Relaxed structures: Cmc21 Sr2Nb2O7(010) on F-43m GaAs(110)

1 cell of Sr2Nb2O7(010) on 1 of GaAs(110), with [100] along [1-10]; the film is strained by +0.9% and −1.1% in the plane and +0.2% along its normal. The learned potential PET-MAD placed the film on the substrate, for up to three pairs of terminations. DFT then relaxed up to 6 Å on each side of the interface, with the rest of the substrate held and the rest of the film rigid, and the same atoms of each slab alone.

The interface (12 As, 12 Ga, 8 Nb, 28 O and 8 Sr atoms), relaxed in r2SCAN+rVV10:
68
Lattice="3.9949 0 0 0 5.6497 0 0 0 64" pbc="T T F"
As 3.987 1.229 7.573
Ga 1.99 2.421 8.242
Ga 3.994 0.015 9.727
As 1.995 4.246 9.826
As 3.994 1.387 11.792
Ga 1.997 2.811 11.824
Ga 0 0 13.806
As 1.998 4.237 13.806
As 0 1.412 15.803
Ga 1.998 2.825 15.803
Ga 0 0 17.801
As 1.998 4.237 17.801
As 0 1.412 19.798
Ga 1.998 2.825 19.798
Ga 0 0 21.796
As 1.998 4.237 21.796
As 0 1.412 23.793
Ga 1.998 2.825 23.793
Ga 0 0.005 25.804
As 1.998 4.243 25.767
As 0.001 1.427 27.813
Ga 1.998 2.845 27.757
Ga 0.002 5.447 29.648
As 1.999 4.108 29.808
O 0.002 0.581 31.571
Sr 1.999 2.07 32.143
O 0.001 3.483 32.405
Nb 3.993 5.106 33.122
O 2 5.36 33.404
O 0.002 1.386 34.428
O 0.003 4.277 35.031
Nb 0.002 2.513 35.884
O 2 2.626 36.112
Sr 2 5.365 36.066
O 0.004 1.075 37.22
O 0.001 3.894 37.659
Sr 1.998 2.517 38.825
O 1.999 5.459 38.75
Nb 3.994 5.317 38.994
O 0 1.425 39.895
O 0.001 4.207 40.442
O 1.999 2.525 41.484
Nb 0.001 2.319 41.77
O 0.001 0.813 42.779
Sr 1.999 4.931 42.955
O 0.002 3.517 43.194
O 2 0.696 45.035
Sr 0.001 2.112 45.276
O 1.999 3.644 45.445
Nb 1.998 5.148 46.458
O 0.001 5.348 46.744
O 1.997 1.376 47.791
O 1.999 4.247 48.333
Nb 1.999 2.491 49.235
Sr 0.001 5.343 49.401
O 0.002 2.631 49.476
O 2.002 1.075 50.574
O 1.998 3.894 51.013
O 0.003 5.456 52.116
Sr 0.005 2.533 52.197
Nb 2.011 5.346 52.339
O 1.999 1.426 53.241
O 2 4.231 53.802
O 0.003 2.452 54.836
Nb 2.006 2.266 55.199
Sr 0.005 4.904 55.798
O 2.004 0.703 56.096
O 2.002 3.554 56.48

The strained slab of Cmc21 Sr2Nb2O7(010) alone (8 Nb, 28 O and 8 Sr atoms), relaxed in r2SCAN+rVV10:
44
Lattice="3.9949 0 0 0 5.6497 0 0 0 38.4" pbc="T T F"
O 0 0.738 6.834
O 0 3.547 7.227
Sr 1.998 2.095 7.499
Nb 0 5.11 8.124
O 1.998 5.288 8.487
O 3.994 1.385 9.527
O 0 4.236 10.075
Nb 0.001 2.518 10.984
Sr 1.998 5.357 11.12
O 1.997 2.62 11.201
O 0.001 1.062 12.305
O 3.992 3.881 12.744
O 1.996 5.445 13.835
Sr 1.994 2.503 13.909
Nb 3.991 5.303 14.079
O 3.992 1.411 14.98
O 3.993 4.194 15.527
O 1.995 2.511 16.569
Nb 3.992 2.305 16.855
O 3.993 0.8 17.864
Sr 1.995 4.917 18.04
O 3.994 3.503 18.279
O 1.996 0.682 20.119
Sr 3.993 2.098 20.361
O 1.995 3.63 20.53
Nb 1.995 5.134 21.543
O 3.993 5.334 21.829
O 1.993 1.362 22.875
O 1.996 4.233 23.418
Nb 1.995 2.477 24.32
Sr 3.993 5.329 24.486
O 3.993 2.618 24.561
O 1.998 1.062 25.659
O 1.995 3.881 26.097
O 3.994 5.442 27.201
Sr 0.002 2.519 27.282
Nb 2.007 5.332 27.424
O 1.995 1.412 28.326
O 1.996 4.218 28.887
O 0 2.438 29.921
Nb 2.002 2.252 30.284
Sr 0.002 4.891 30.883
O 2 0.69 31.181
O 1.999 3.54 31.565
